Relaxed structures: P63/mmc Ti3SiC2(0001) on P-6m2 WC(10-11)

9 cells of Ti3SiC2(0001) on 7 of WC(10-11), with [4-510] along [1-543]; the film is strained by +4.2% and +0.9% in the plane and −1.8% along its normal. The learned potential PET-MAD placed the film on the substrate, for up to three pairs of terminations. DFT then relaxed up to 6 Å on each side of the interface, with the rest of the substrate held and the rest of the film rigid, and the same atoms of each slab alone.

The interface (85 C, 18 Si, 54 Ti and 49 W atoms), relaxed in r2SCAN+rVV10:
206
Lattice="-7.2623 3.7887 0 -5.8098 -7.5774 0 0 0 43.2" pbc="T T F"
C -8.717 -4.632 7.01
C -5.812 -4.632 7.01
C -10.17 -0.844 7.01
C -7.265 -0.844 7.01
C -4.36 -0.844 7.01
C -1.455 -0.844 7.01
C -5.812 2.945 7.01
W -7.26 -6.181 7.296
W -11.618 -2.392 7.296
W -8.713 -2.392 7.296
W -5.808 -2.392 7.296
W -2.903 -2.392 7.296
W -7.26 1.397 7.296
W -4.355 1.397 7.296
C -5.81 -6.72 8.853
C -10.168 -2.931 8.853
C -7.263 -2.931 8.853
C -4.358 -2.931 8.853
C -8.715 0.858 8.853
C -5.81 0.858 8.853
C -2.905 0.858 8.853
W -8.715 -4.554 9.145
W -5.811 -4.554 9.145
W -10.168 -0.765 9.145
W -7.263 -0.765 9.145
W -4.358 -0.765 9.145
W -1.453 -0.765 9.145
W -5.81 3.023 9.145
C -10.169 -5.065 10.748
C -7.264 -5.065 10.748
C -4.359 -5.065 10.748
C -8.716 -1.276 10.748
C -5.811 -1.276 10.748
C -2.906 -1.276 10.748
C -7.264 2.512 10.748
W -5.81 -6.676 11.052
W -10.167 -2.887 11.052
W -7.262 -2.887 11.052
W -4.357 -2.887 11.052
W -8.715 0.901 11.052
W -5.81 0.901 11.052
W -2.905 0.902 11.052
C -11.62 -3.396 12.631
C -8.715 -3.396 12.631
C -5.81 -3.396 12.631
C -2.905 -3.396 12.631
C -7.262 0.393 12.631
C -4.357 0.393 12.631
C -1.452 0.393 12.631
W -10.167 -5.011 12.945
W -7.262 -5.011 12.945
W -4.357 -5.011 12.945
W -8.715 -1.223 12.945
W -5.81 -1.223 12.945
W -2.905 -1.223 12.945
W -7.262 2.566 12.945
C -8.714 -5.513 14.526
C -5.81 -5.514 14.519
C -10.168 -1.726 14.512
C -7.263 -1.724 14.511
C -4.356 -1.722 14.512
C -1.448 -1.721 14.517
C -5.806 2.067 14.524
W -11.619 -3.342 14.829
W -8.715 -3.342 14.824
W -5.81 -3.339 14.816
W -2.902 -3.337 14.812
W -4.35 0.449 14.823
W -1.451 0.448 14.827
W -7.255 0.45 14.816
C -10.162 -3.849 16.397
C -7.267 -3.843 16.376
C -4.363 -3.836 16.36
C -8.714 -0.046 16.361
C -5.8 -0.05 16.376
C -2.895 -0.048 16.395
C -7.256 3.736 16.408
W -5.812 -5.455 16.728
W -10.177 -1.658 16.709
W -7.273 -1.661 16.706
W -4.359 -1.667 16.71
W -1.441 -1.679 16.725
W -5.787 2.101 16.745
W -8.7 -5.472 16.754
C -5.829 -2.155 18.326
C -2.908 -2.2 18.326
C -8.739 -2.118 18.336
C -11.634 -2.106 18.363
C -7.236 1.568 18.354
C -7.238 -5.937 18.452
W -12.986 -3.805 18.52
W -10.149 -3.751 18.505
W -4.393 -3.753 18.493
W -7.289 -3.745 18.497
W -8.719 0.012 18.512
W -5.779 -0.025 18.538
W -2.832 -0.046 18.545
C -4.325 1.596 18.451
Ti -6.093 -2.339 20.646
Ti -9.155 -1.938 20.638
Ti -4.983 -5.338 20.666
Ti -8.096 -4.959 20.75
Ti -3.057 -2.745 20.692
Ti -11.176 -4.552 20.833
Ti -4.258 0.2 20.826
Ti -7.285 0.611 20.777
Ti -1.22 -0.253 20.854
C -6.418 -4.21 21.786
C -9.483 -3.782 21.8
C -12.555 -3.341 21.815
C -4.488 -1.659 21.8
C -7.547 -1.253 21.787
C -10.609 -0.841 21.782
C -8.698 1.707 21.84
C -2.571 0.876 21.898
C -5.645 1.271 21.899
Ti -6.678 -5.99 23.098
Ti -4.761 -3.508 23.057
Ti -7.81 -3.076 23.053
Ti -10.87 -2.638 23.062
Ti -2.844 -0.979 23.121
Ti -5.91 -0.57 23.108
Ti -8.972 -0.145 23.08
Ti -3.944 1.987 23.132
Ti -7.031 2.397 23.129
C -5.024 -5.322 24.361
C -8.091 -4.895 24.374
C -11.163 -4.472 24.376
C -3.096 -2.804 24.357
C -6.158 -2.384 24.354
C -9.222 -1.959 24.355
C -1.157 -0.263 24.372
C -4.227 0.152 24.375
C -7.298 0.566 24.367
Ti -6.431 -4.196 25.442
Ti -9.497 -3.775 25.442
Ti -12.564 -3.354 25.442
Ti -4.495 -1.671 25.442
Ti -7.561 -1.25 25.442
Ti -10.627 -0.829 25.442
Ti -2.558 0.855 25.442
Ti -5.624 1.276 25.442
Ti -8.691 1.697 25.442
Si -6.704 -5.995 27.43
Si -4.767 -3.469 27.43
Si -7.833 -3.048 27.43
Si -10.9 -2.627 27.43
Si -2.83 -0.943 27.43
Si -5.897 -0.522 27.43
Si -8.963 -0.101 27.43
Si -3.96 2.003 27.43
Si -7.026 2.424 27.43
Ti -6.431 -4.197 29.417
Ti -9.497 -3.776 29.417
Ti -12.563 -3.355 29.417
Ti -4.494 -1.671 29.417
Ti -7.56 -1.25 29.417
Ti -10.627 -0.829 29.417
Ti -2.558 0.855 29.417
Ti -5.624 1.275 29.417
Ti -8.69 1.697 29.417
C -5.032 -5.322 30.498
C -8.098 -4.901 30.498
C -11.165 -4.48 30.498
C -3.095 -2.796 30.498
C -6.162 -2.375 30.498
C -9.228 -1.955 30.498
C -1.159 -0.271 30.498
C -4.225 0.15 30.498
C -7.291 0.571 30.498
Ti -6.699 -6.023 31.769
Ti -4.762 -3.497 31.769
Ti -7.829 -3.076 31.769
Ti -10.895 -2.655 31.769
Ti -2.826 -0.971 31.769
Ti -5.892 -0.55 31.769
Ti -8.958 -0.129 31.769
Ti -3.955 1.976 31.769
Ti -7.022 2.397 31.769
C -6.432 -4.197 33.031
C -9.498 -3.776 33.031
C -12.564 -3.355 33.031
C -4.495 -1.671 33.031
C -7.561 -1.25 33.031
C -10.628 -0.829 33.031
C -2.559 0.855 33.031
C -5.625 1.275 33.031
C -8.691 1.696 33.031
Ti -5.033 -5.321 34.117
Ti -8.099 -4.9 34.117
Ti -11.165 -4.479 34.117
Ti -3.096 -2.795 34.117
Ti -6.163 -2.374 34.117
Ti -9.229 -1.953 34.117
Ti -1.16 -0.269 34.117
Ti -4.226 0.152 34.117
Ti -7.292 0.573 34.117
Si -6.703 -6.042 36.232
Si -4.767 -3.516 36.232
Si -7.833 -3.095 36.232
Si -10.899 -2.674 36.232
Si -2.83 -0.99 36.232
Si -5.896 -0.569 36.232
Si -8.963 -0.148 36.232
Si -3.96 1.957 36.232
Si -7.026 2.378 36.232

The strained slab of P63/mmc Ti3SiC2(0001) alone (36 C, 18 Si and 54 Ti atoms), relaxed in r2SCAN+rVV10:
108
Lattice="-7.2623 3.7887 0 -5.8098 -7.5774 0 0 0 28.8" pbc="T T F"
Ti -5.021 -5.323 6.659
Ti -8.087 -4.902 6.659
Ti -11.154 -4.481 6.659
Ti -3.084 -2.797 6.659
Ti -6.151 -2.376 6.659
Ti -9.217 -1.955 6.659
Ti -1.148 -0.271 6.659
Ti -4.214 0.15 6.659
Ti -7.28 0.571 6.659
C -6.423 -4.188 7.642
C -9.489 -3.767 7.642
C -12.555 -3.346 7.642
C -4.486 -1.663 7.642
C -7.552 -1.242 7.642
C -10.619 -0.821 7.642
C -2.549 0.863 7.642
C -5.616 1.284 7.642
C -8.682 1.705 7.642
Ti -6.69 -6.019 8.974
Ti -4.754 -3.493 8.974
Ti -7.82 -3.072 8.974
Ti -10.886 -2.651 8.974
Ti -2.817 -0.967 8.974
Ti -5.884 -0.546 8.974
Ti -8.95 -0.125 8.974
Ti -3.947 1.98 8.974
Ti -7.013 2.401 8.974
C -5.023 -5.32 10.225
C -8.09 -4.899 10.225
C -11.156 -4.478 10.225
C -3.087 -2.794 10.225
C -6.153 -2.373 10.225
C -9.219 -1.953 10.225
C -1.15 -0.269 10.225
C -4.216 0.152 10.225
C -7.283 0.573 10.225
Ti -6.423 -4.195 11.301
Ti -9.489 -3.774 11.301
Ti -12.555 -3.353 11.301
Ti -4.486 -1.669 11.301
Ti -7.553 -1.248 11.301
Ti -10.619 -0.827 11.301
Ti -2.55 0.857 11.301
Ti -5.616 1.278 11.301
Ti -8.682 1.699 11.301
Si -6.695 -5.993 13.289
Si -4.759 -3.467 13.289
Si -7.825 -3.046 13.289
Si -10.891 -2.625 13.289
Si -2.822 -0.942 13.289
Si -5.888 -0.521 13.289
Si -8.955 -0.1 13.289
Si -3.952 2.005 13.289
Si -7.018 2.426 13.289
Ti -6.422 -4.195 15.275
Ti -9.489 -3.774 15.275
Ti -12.555 -3.353 15.275
Ti -4.486 -1.67 15.275
Ti -7.552 -1.249 15.275
Ti -10.618 -0.828 15.275
Ti -2.549 0.856 15.275
Ti -5.615 1.277 15.275
Ti -8.682 1.698 15.275
C -5.024 -5.321 16.357
C -8.09 -4.899 16.357
C -11.156 -4.479 16.357
C -3.087 -2.795 16.357
C -6.153 -2.374 16.357
C -9.22 -1.953 16.357
C -1.15 -0.269 16.357
C -4.217 0.152 16.357
C -7.283 0.573 16.357
Ti -6.691 -6.021 17.628
Ti -4.754 -3.495 17.628
Ti -7.82 -3.074 17.628
Ti -10.887 -2.653 17.628
Ti -2.817 -0.97 17.628
Ti -5.884 -0.549 17.628
Ti -8.95 -0.128 17.628
Ti -3.947 1.977 17.628
Ti -7.013 2.398 17.628
C -6.423 -4.195 18.889
C -9.49 -3.774 18.889
C -12.556 -3.353 18.889
C -4.487 -1.67 18.889
C -7.553 -1.249 18.889
C -10.619 -0.828 18.889
C -2.55 0.856 18.889
C -5.617 1.277 18.889
C -8.683 1.698 18.889
Ti -5.025 -5.319 19.975
Ti -8.091 -4.898 19.975
Ti -11.157 -4.477 19.975
Ti -3.088 -2.793 19.975
Ti -6.154 -2.372 19.975
Ti -9.221 -1.951 19.975
Ti -1.151 -0.267 19.975
Ti -4.218 0.154 19.975
Ti -7.284 0.574 19.975
Si -6.695 -6.04 22.091
Si -4.758 -3.514 22.091
Si -7.825 -3.093 22.091
Si -10.891 -2.672 22.091
Si -2.822 -0.988 22.091
Si -5.888 -0.567 22.091
Si -8.954 -0.146 22.091
Si -3.951 1.958 22.091
Si -7.018 2.379 22.091

The interface (85 C, 18 Si, 54 Ti and 49 W atoms), relaxed in r2SCAN+rVV10:
206
Lattice="-7.2623 3.7887 0 -5.8098 -7.5774 0 0 0 43.2" pbc="T T F"
C -8.717 -4.632 7.339
C -5.812 -4.632 7.339
C -10.17 -0.844 7.339
C -7.265 -0.844 7.339
C -4.36 -0.844 7.339
C -1.455 -0.844 7.339
C -5.812 2.945 7.339
W -7.26 -6.181 7.625
W -11.618 -2.392 7.625
W -8.713 -2.392 7.625
W -5.808 -2.392 7.625
W -2.903 -2.392 7.625
W -7.26 1.397 7.625
W -4.355 1.397 7.625
C -5.81 -6.72 9.182
C -10.168 -2.931 9.182
C -7.263 -2.931 9.182
C -4.358 -2.931 9.182
C -8.715 0.858 9.182
C -5.81 0.858 9.182
C -2.905 0.858 9.182
W -8.715 -4.554 9.474
W -5.811 -4.554 9.474
W -10.168 -0.765 9.474
W -7.263 -0.765 9.474
W -4.358 -0.765 9.474
W -1.453 -0.765 9.474
W -5.81 3.023 9.474
C -10.169 -5.065 11.077
C -7.264 -5.065 11.077
C -4.359 -5.065 11.077
C -8.716 -1.276 11.077
C -5.811 -1.276 11.077
C -2.906 -1.276 11.077
C -7.264 2.512 11.077
W -5.81 -6.676 11.381
W -10.167 -2.887 11.381
W -7.262 -2.887 11.381
W -4.357 -2.887 11.381
W -8.715 0.901 11.381
W -5.81 0.901 11.381
W -2.905 0.902 11.381
C -11.62 -3.396 12.96
C -8.715 -3.396 12.96
C -5.81 -3.396 12.96
C -2.905 -3.396 12.96
C -7.262 0.393 12.96
C -4.357 0.393 12.96
C -1.452 0.393 12.96
W -10.167 -5.011 13.274
W -7.262 -5.011 13.274
W -4.357 -5.011 13.274
W -8.715 -1.223 13.274
W -5.81 -1.223 13.274
W -2.905 -1.223 13.274
W -7.262 2.566 13.274
C -8.717 -5.517 14.846
C -5.809 -5.515 14.84
C -10.165 -1.724 14.848
C -7.26 -1.724 14.847
C -4.354 -1.725 14.85
C -1.449 -1.731 14.854
C -5.809 2.061 14.859
W -8.717 -3.341 15.143
W -5.805 -3.34 15.144
W -1.45 0.441 15.145
W -11.618 -3.345 15.151
W -2.901 -3.339 15.154
W -7.26 0.451 15.159
W -4.358 0.451 15.155
C -10.175 -3.836 16.722
C -7.262 -3.843 16.698
C -4.346 -3.835 16.726
C -5.805 -0.06 16.742
C -2.899 -0.064 16.7
C -8.704 -0.05 16.739
C -7.267 3.738 16.718
W -8.721 -5.45 17.028
W -5.81 -5.457 17.011
W -10.16 -1.67 17.032
W -7.258 -1.682 17.03
W -4.362 -1.683 17.056
W -1.446 -1.669 17.065
W -5.821 2.136 17.068
C -7.267 -5.956 18.524
C -11.608 -2.18 18.579
C -8.701 -2.198 18.596
C -5.815 -2.204 18.643
C -2.898 -2.192 18.622
C -4.382 1.633 18.597
C -7.272 1.624 18.651
W -2.976 0.011 18.823
W -5.839 -7.504 18.906
W -10.128 -3.753 18.921
W -7.198 -3.821 18.86
W -4.307 -3.844 18.907
W -8.663 -0.062 18.92
W -5.803 -0.032 18.889
Si -6.816 -1.795 20.398
Si -5.669 -5.18 20.541
Si -3.083 -2.135 20.511
Si -9.885 -1.595 20.485
Si -4.494 1.386 20.559
Si -7.545 1.701 20.572
Si -8.547 -4.482 20.812
Si -11.636 -4.069 20.869
Si -1.637 0.012 20.856
Ti -3.876 -4.109 22.506
Ti -6.919 -3.663 22.54
Ti -4.946 -1.13 22.521
Ti -8.051 -0.727 22.533
Ti -9.964 -3.216 22.614
Ti -5.767 -6.628 22.667
Ti -1.846 -1.606 22.718
Ti -2.983 1.384 22.676
Ti -6.047 1.789 22.686
C -5.224 -2.942 23.595
C -6.349 -0.063 23.633
C -9.436 0.351 23.648
C -7.16 -5.47 23.72
C -10.209 -5.058 23.733
C -8.283 -2.516 23.66
C -11.361 -2.095 23.695
C -3.301 -0.466 23.683
C -7.459 2.912 23.752
Ti -5.494 -4.776 24.946
Ti -3.57 -2.28 24.937
Ti -6.618 -1.843 24.919
Ti -9.695 -1.411 24.939
Ti -8.549 -4.352 24.964
Ti -11.613 -3.949 24.982
Ti -1.614 0.253 24.991
Ti -4.673 0.658 24.968
Ti -7.74 1.07 24.977
C -5.759 -6.621 26.223
C -3.822 -4.095 26.223
C -6.889 -3.674 26.223
C -9.955 -3.253 26.223
C -1.886 -1.569 26.223
C -4.952 -1.148 26.223
C -8.018 -0.727 26.223
C -3.016 1.378 26.223
C -6.082 1.799 26.223
Ti -7.158 -5.497 27.305
Ti -10.224 -5.076 27.305
Ti -5.222 -2.971 27.305
Ti -8.288 -2.55 27.305
Ti -11.354 -2.129 27.305
Ti -3.285 -0.445 27.305
Ti -6.351 -0.024 27.305
Ti -9.418 0.397 27.305
Ti -7.481 2.923 27.305
Si -5.495 -4.774 29.293
Si -8.562 -4.353 29.293
Si -11.628 -3.932 29.293
Si -3.559 -2.248 29.293
Si -6.625 -1.827 29.293
Si -9.691 -1.406 29.293
Si -1.622 0.277 29.293
Si -4.689 0.698 29.293
Si -7.755 1.119 29.293
Ti -7.158 -5.498 31.279
Ti -10.224 -5.077 31.279
Ti -5.222 -2.972 31.279
Ti -8.288 -2.551 31.279
Ti -11.354 -2.13 31.279
Ti -3.285 -0.446 31.279
Ti -6.351 -0.025 31.279
Ti -9.417 0.396 31.279
Ti -7.481 2.922 31.279
C -5.759 -6.623 32.353
C -3.823 -4.097 32.353
C -6.889 -3.676 32.353
C -9.955 -3.255 32.353
C -1.886 -1.571 32.353
C -4.953 -1.15 32.353
C -8.019 -0.729 32.353
C -3.016 1.375 32.353
C -6.082 1.796 32.353
Ti -5.491 -4.798 33.605
Ti -8.557 -4.377 33.605
Ti -11.623 -3.956 33.605
Ti -3.554 -2.272 33.605
Ti -6.621 -1.851 33.605
Ti -9.687 -1.43 33.605
Ti -1.618 0.254 33.605
Ti -4.684 0.675 33.605
Ti -7.75 1.096 33.605
C -7.157 -5.499 34.928
C -10.224 -5.078 34.928
C -5.221 -2.974 34.928
C -8.287 -2.553 34.928
C -11.353 -2.132 34.928
C -3.284 -0.448 34.928
C -6.35 -0.027 34.928
C -9.417 0.394 34.928
C -7.48 2.92 34.928
Ti -5.757 -6.631 35.871
Ti -3.821 -4.105 35.871
Ti -6.887 -3.684 35.871
Ti -9.953 -3.263 35.871
Ti -1.884 -1.579 35.871
Ti -4.95 -1.158 35.871
Ti -8.017 -0.737 35.871
Ti -3.014 1.368 35.871
Ti -6.08 1.789 35.871

The strained slab of P63/mmc Ti3SiC2(0001) alone (36 C, 18 Si and 54 Ti atoms), relaxed in r2SCAN+rVV10:
108
Lattice="-7.2623 3.7887 0 -5.8098 -7.5774 0 0 0 28.8" pbc="T T F"
Si -6.33 0.664 6.282
Si -8.118 -4.635 6.838
Si -8.763 -2.365 6.823
Si -6.58 -1.595 6.796
Si -4.419 1.826 6.846
Si -5.77 -5.041 6.882
Si -11.683 -3.843 6.882
Si -4.707 -2.933 6.856
Si -7.801 2.37 6.866
Ti -5.746 -6.652 8.987
Ti -3.898 -4.111 8.989
Ti -6.902 -3.676 8.966
Ti -9.96 -3.307 8.958
Ti -1.89 -1.577 9.016
Ti -4.999 -1.172 8.986
Ti -8 -0.789 8.97
Ti -3.012 1.417 9.032
Ti -6.077 1.839 8.987
C -11.366 -2.154 10.017
C -3.309 -0.443 9.982
C -6.36 -0.03 10.024
C -9.437 0.384 9.957
C -7.16 -5.494 10.075
C -10.221 -5.088 10.082
C -5.227 -2.979 10.076
C -8.298 -2.55 10.063
C -7.501 2.907 10.076
Ti -5.508 -4.801 11.324
Ti -8.561 -4.367 11.331
Ti -11.633 -3.966 11.333
Ti -3.57 -2.285 11.328
Ti -6.632 -1.865 11.329
Ti -9.7 -1.446 11.312
Ti -1.622 0.251 11.332
Ti -4.697 0.663 11.332
Ti -7.755 1.08 11.322
C -5.772 -6.631 12.588
C -3.835 -4.106 12.588
C -6.901 -3.685 12.588
C -9.968 -3.264 12.588
C -1.898 -1.58 12.588
C -4.965 -1.159 12.588
C -8.031 -0.738 12.588
C -3.028 1.367 12.588
C -6.094 1.788 12.588
Ti -7.171 -5.507 13.67
Ti -10.237 -5.086 13.67
Ti -5.234 -2.982 13.67
Ti -8.3 -2.561 13.67
Ti -11.367 -2.14 13.67
Ti -3.297 -0.456 13.67
Ti -6.364 -0.035 13.67
Ti -9.43 0.386 13.67
Ti -7.493 2.912 13.67
Si -5.508 -4.785 15.658
Si -8.574 -4.364 15.658
Si -11.641 -3.943 15.658
Si -3.571 -2.259 15.658
Si -6.638 -1.838 15.658
Si -9.704 -1.417 15.658
Si -1.635 0.267 15.658
Si -4.701 0.688 15.658
Si -7.767 1.108 15.658
Ti -7.171 -5.509 17.644
Ti -10.237 -5.088 17.644
Ti -5.234 -2.983 17.644
Ti -8.3 -2.562 17.644
Ti -11.367 -2.141 17.644
Ti -3.297 -0.457 17.644
Ti -6.364 -0.036 17.644
Ti -9.43 0.385 17.644
Ti -7.493 2.911 17.644
C -5.772 -6.634 18.718
C -3.835 -4.108 18.718
C -6.902 -3.687 18.718
C -9.968 -3.266 18.718
C -1.899 -1.582 18.718
C -4.965 -1.161 18.718
C -8.031 -0.74 18.718
C -3.028 1.365 18.718
C -6.095 1.785 18.718
Ti -5.503 -4.809 19.97
Ti -8.57 -4.388 19.97
Ti -11.636 -3.967 19.97
Ti -3.567 -2.283 19.97
Ti -6.633 -1.862 19.97
Ti -9.699 -1.441 19.97
Ti -1.63 0.243 19.97
Ti -4.696 0.664 19.97
Ti -7.763 1.085 19.97
C -7.17 -5.51 21.293
C -10.236 -5.089 21.293
C -5.233 -2.985 21.293
C -8.299 -2.563 21.293
C -11.366 -2.143 21.293
C -3.297 -0.459 21.293
C -6.363 -0.038 21.293
C -9.429 0.383 21.293
C -7.493 2.909 21.293
Ti -5.77 -6.642 22.236
Ti -3.833 -4.116 22.236
Ti -6.899 -3.695 22.236
Ti -9.966 -3.274 22.236
Ti -1.896 -1.59 22.236
Ti -4.963 -1.169 22.236
Ti -8.029 -0.748 22.236
Ti -3.026 1.357 22.236
Ti -6.092 1.778 22.236
